Relaxed crystal structures

Bi2Se3 (Immm), relaxed in r2SCAN+rVV10:
{"group": "Immm", "cell": {"a": 4.138, "b": 12.559, "c": 5.857}, "sites": [["Bi", "4g", 0, 0.3356, 0], ["Se", "2c", 0.5, 0.5, 0], ["Se", "4h", 0, 0.3284, 0.5]]}

Bi2Se3 (Cm), relaxed in r2SCAN+rVV10:
{"group": "Im", "cell": {"a": 4.152, "b": 12.559, "c": 5.866, "beta": 89.68}, "sites": [["Bi", "4b", 0.029, 0.3354, 0.017], ["Se", "2a", 0.5008, 0.5, 0.0038], ["Se", "4b", 0.0001, 0.3282, 0.5082]]}

Bi2Se3 (Imm2), relaxed in rev-vdW-DF2:
{"group": "Imm2", "cell": {"a": 4.149, "b": 12.374, "c": 5.944}, "sites": [["Bi", "4d", 0, 0.3328, 0], ["Se", "2a", 0, 0, 0.44], ["Se", "4d", 0, 0.3358, 0.4796]]}

Bi2Se3 (Imm2), relaxed in r2SCAN+rVV10:
{"group": "Imm2", "cell": {"a": 4.133, "b": 12.579, "c": 5.874}, "sites": [["Bi", "4d", 0, 0.3357, 0], ["Se", "2a", 0, 0, 0.4799], ["Se", "4d", 0, 0.3277, 0.487]]}

Bi2Se3 (C2/c), relaxed in r2SCAN+rVV10:
{"group": "C2/c", "cell": {"a": 7.265, "b": 12.364, "c": 7.188, "beta": 108.29}, "sites": [["Bi", "4e", 0, 0.4123, 0.25], ["Bi", "4e", 0, 0.7404, 0.25], ["Se", "4d", 0.25, 0.25, 0.5], ["Se", "8f", 0.2604, 0.0835, 0.0118]]}

Bi2Se3 (C2/m), relaxed in r2SCAN+rVV10:
{"group": "C2/m", "cell": {"a": 7.222, "b": 12.497, "c": 7.171, "beta": 109.94}, "sites": [["Bi", "2a", 0, 0, 0], ["Bi", "4g", 0, 0.3365, 0], ["Bi", "2d", 0, 0.5, 0.5], ["Se", "4i", 0.748, 0, 0.2497], ["Se", "8j", 0.2535, 0.1648, 0.2523]]}
